Relaxed surfaces of ZrAlGa2 (P-3m1)

Miller indices refer to the conventional cell with roughly a = 5.8 Å, c = 7.1 Å. A slab's termination, or an adsorbate's site, needn't be the most stable one. Unless it was free, the lattice is the bulk crystal's, which may come from another functional.

A (0001) slab (6 Al, 12 Ga and 6 Zr atoms), relaxed in RPBE:
24
Lattice="5.8708 0 0 -2.9354 5.0843 0 0 0 27.0504" pbc="T T F"
Ga 0 1.703 7.335
Ga -1.46 4.233 7.335
Ga 1.46 4.233 7.335
Zr 2.935 1.695 7.667
Al -1.437 2.56 9.894
Al 1.437 2.56 9.894
Al 0 5.049 9.894
Zr 0 0 10.058
Ga 1.483 0.856 12.315
Ga 4.388 0.856 12.315
Ga 2.935 3.372 12.315
Zr 0 3.39 12.361
Ga 0 1.712 14.735
Zr 2.935 1.695 14.69
Ga -1.453 4.228 14.735
Ga 1.453 4.228 14.735
Zr 0 0 16.992
Al 2.935 0.035 17.157
Al 1.498 2.525 17.157
Al 4.373 2.525 17.157
Zr 0 3.39 19.384
Ga 1.475 0.852 19.716
Ga 4.396 0.852 19.716
Ga 2.935 3.381 19.716

A (0001) slab with H added as an adsorbate (18 Al, 36 Ga, 1 H and 18 Zr atoms), relaxed in RPBE with the first 36 atoms held:
73
Lattice="0 10.1686 0 -8.8063 5.0843 0 0 0 27.0504" pbc="T T F"
Ga 0 1.703 6.085
Ga -7.331 4.233 6.085
Ga -4.411 4.233 6.085
Ga -1.46 4.233 6.085
Ga -2.935 6.788 6.085
Ga -7.346 9.317 6.085
Ga -4.396 9.317 6.085
Ga -1.475 9.317 6.085
Ga -5.871 11.872 6.085
Zr -2.935 1.695 6.417
Zr -5.871 6.779 6.417
Zr 0 6.779 6.417
Al -4.433 2.56 8.644
Al -1.437 2.56 8.644
Al -5.871 5.049 8.644
Al 0 5.049 8.644
Al -7.369 7.644 8.644
Al -4.373 7.644 8.644
Al -1.498 7.644 8.644
Al -2.935 10.134 8.644
Al -7.308 12.728 8.644
Zr 0 0 8.808
Zr -2.935 5.084 8.808
Zr -5.871 10.169 8.808
Ga -1.483 0.856 11.065
Zr -5.871 3.39 11.111
Ga -2.935 3.372 11.065
Zr 0 3.39 11.111
Ga -7.323 5.94 11.065
Ga -4.418 5.94 11.065
Ga -1.453 5.94 11.065
Ga -5.871 8.456 11.065
Zr -2.935 8.474 11.111
Ga 0 8.456 11.065
Ga -7.354 11.025 11.065
Ga -4.388 11.025 11.065
Zr -2.937 1.698 13.435
Zr -5.867 6.784 13.437
Zr -0.001 6.785 13.428
Ga -0.004 1.713 13.483
Ga -4.411 4.232 13.483
Ga -1.452 4.231 13.49
Ga -2.934 6.8 13.491
Ga -7.354 9.314 13.473
Ga -4.38 9.311 13.483
Ga -1.494 9.311 13.488
Ga -5.872 11.887 13.48
Ga -7.33 14.397 13.478
Zr -5.87 10.174 15.725
Zr -0.004 10.169 15.75
Zr -2.946 5.103 15.779
Al -1.513 2.523 15.907
Al -5.893 5.081 15.858
Al -7.324 7.613 15.895
Al -4.445 7.611 15.912
Al -1.452 7.624 15.891
Al -8.805 10.181 15.874
Al -2.94 10.187 15.911
Al -7.389 12.684 15.911
Al -4.372 12.691 15.908
Zr -0.017 3.372 18.125
Zr -5.874 13.549 18.126
Zr -2.961 8.41 18.169
Ga -1.357 5.917 18.335
Ga -4.481 5.865 18.365
Ga -5.929 8.526 18.411
Ga -2.932 3.363 18.516
Ga -7.341 5.952 18.478
Ga -7.335 11.015 18.459
Ga -4.397 11.003 18.469
Ga -1.491 10.988 18.468
Ga -8.799 13.55 18.507
H -3.587 6.929 19.477

A (0001) slab with H added as an adsorbate (18 Al, 36 Ga, 1 H and 18 Zr atoms), relaxed in RPBE with the first 36 atoms held:
73
Lattice="0 10.1686 0 -8.8063 5.0843 0 0 0 27.0504" pbc="T T F"
Ga 0 1.703 6.085
Ga -7.331 4.233 6.085
Ga -4.411 4.233 6.085
Ga -1.46 4.233 6.085
Ga -2.935 6.788 6.085
Ga -7.346 9.317 6.085
Ga -4.396 9.317 6.085
Ga -1.475 9.317 6.085
Ga -5.871 11.872 6.085
Zr -2.935 1.695 6.417
Zr -5.871 6.779 6.417
Zr 0 6.779 6.417
Al -4.433 2.56 8.644
Al -1.437 2.56 8.644
Al -5.871 5.049 8.644
Al 0 5.049 8.644
Al -7.369 7.644 8.644
Al -4.373 7.644 8.644
Al -1.498 7.644 8.644
Al -2.935 10.134 8.644
Al -7.308 12.728 8.644
Zr 0 0 8.808
Zr -2.935 5.084 8.808
Zr -5.871 10.169 8.808
Ga -1.483 0.856 11.065
Zr -5.871 3.39 11.111
Ga -2.935 3.372 11.065
Zr 0 3.39 11.111
Ga -7.323 5.94 11.065
Ga -4.418 5.94 11.065
Ga -1.453 5.94 11.065
Ga -5.871 8.456 11.065
Zr -2.935 8.474 11.111
Ga 0 8.456 11.065
Ga -7.354 11.025 11.065
Ga -4.388 11.025 11.065
Zr -2.936 1.695 13.43
Zr -5.871 6.779 13.43
Zr 0 6.779 13.43
Ga 0 1.722 13.492
Ga -7.325 4.231 13.485
Ga -4.415 4.228 13.485
Ga -1.444 4.223 13.492
Ga -2.934 6.794 13.485
Ga -7.362 9.308 13.492
Ga -4.391 9.313 13.485
Ga -1.481 9.315 13.485
Ga -5.872 11.878 13.485
Zr 0 0.012 15.738
Zr -2.925 5.078 15.738
Zr -5.881 10.163 15.738
Al -1.512 2.517 15.913
Al -5.866 5.118 15.907
Al 0 5.135 15.913
Al -7.295 7.601 15.913
Al -4.43 7.605 15.907
Al -1.436 7.614 15.907
Al -2.94 10.202 15.907
Al -7.37 12.698 15.907
Al -4.377 12.69 15.907
Zr -5.871 3.39 18.137
Zr -2.935 8.474 18.137
Zr 0 3.39 18.217
Ga -1.472 0.849 18.492
Ga -2.936 3.385 18.492
Ga -7.335 5.933 18.492
Ga -4.417 5.939 18.469
Ga -1.464 5.934 18.492
Ga -5.87 8.47 18.492
Ga 0 8.458 18.469
Ga -7.342 11.019 18.492
Ga -4.39 11.024 18.469
H 0 3.39 20.109

A (0001) slab with CO added as an adsorbate (18 Al, 1 C, 36 Ga, 1 O and 18 Zr atoms), relaxed in RPBE with the first 36 atoms held:
74
Lattice="0 10.1686 0 -8.8063 5.0843 0 0 0 27.0504" pbc="T T F"
Ga 0 1.703 6.085
Ga -7.331 4.233 6.085
Ga -4.411 4.233 6.085
Ga -1.46 4.233 6.085
Ga -2.935 6.788 6.085
Ga -7.346 9.317 6.085
Ga -4.396 9.317 6.085
Ga -1.475 9.317 6.085
Ga -5.871 11.872 6.085
Zr -2.935 1.695 6.417
Zr -5.871 6.779 6.417
Zr 0 6.779 6.417
Al -4.433 2.56 8.644
Al -1.437 2.56 8.644
Al -5.871 5.049 8.644
Al 0 5.049 8.644
Al -7.369 7.644 8.644
Al -4.373 7.644 8.644
Al -1.498 7.644 8.644
Al -2.935 10.134 8.644
Al -7.308 12.728 8.644
Zr 0 0 8.808
Zr -2.935 5.084 8.808
Zr -5.871 10.169 8.808
Ga -1.483 0.856 11.065
Zr -5.871 3.39 11.111
Ga -2.935 3.372 11.065
Zr 0 3.39 11.111
Ga -7.323 5.94 11.065
Ga -4.418 5.94 11.065
Ga -1.453 5.94 11.065
Ga -5.871 8.456 11.065
Zr -2.935 8.474 11.111
Ga 0 8.456 11.065
Ga -7.354 11.025 11.065
Ga -4.388 11.025 11.065
Zr -2.935 1.694 13.431
Zr -5.871 6.78 13.431
Zr -0.001 6.778 13.431
Ga -7.319 4.225 13.488
Ga -4.423 4.225 13.488
Ga -1.454 4.226 13.487
Ga -8.804 6.797 13.487
Ga -2.938 6.797 13.487
Ga -7.355 9.315 13.487
Ga -4.387 9.315 13.487
Ga -1.482 9.31 13.487
Ga -5.871 11.886 13.488
Zr -8.792 5.076 15.75
Zr -2.949 5.076 15.75
Zr -5.871 10.184 15.75
Al -4.346 2.509 15.901
Al -1.486 2.519 15.901
Al -0.011 5.111 15.902
Al -5.871 5.151 15.902
Al -7.309 7.622 15.902
Al -4.432 7.622 15.902
Al -1.449 7.603 15.902
Al -2.925 10.196 15.901
Al -7.396 12.678 15.901
Zr -0.001 3.389 18.137
Zr -2.935 8.474 18.137
Zr -5.87 13.556 18.178
Ga -2.913 3.377 18.443
Ga -7.339 5.957 18.444
Ga -4.403 5.957 18.444
Ga -0.022 8.461 18.443
Ga -7.362 11.002 18.442
Ga -4.381 11.002 18.441
Ga -1.476 0.851 18.479
Ga -1.46 5.936 18.48
Ga -5.871 8.465 18.48
C -5.867 13.546 20.449
O -5.865 13.54 21.605
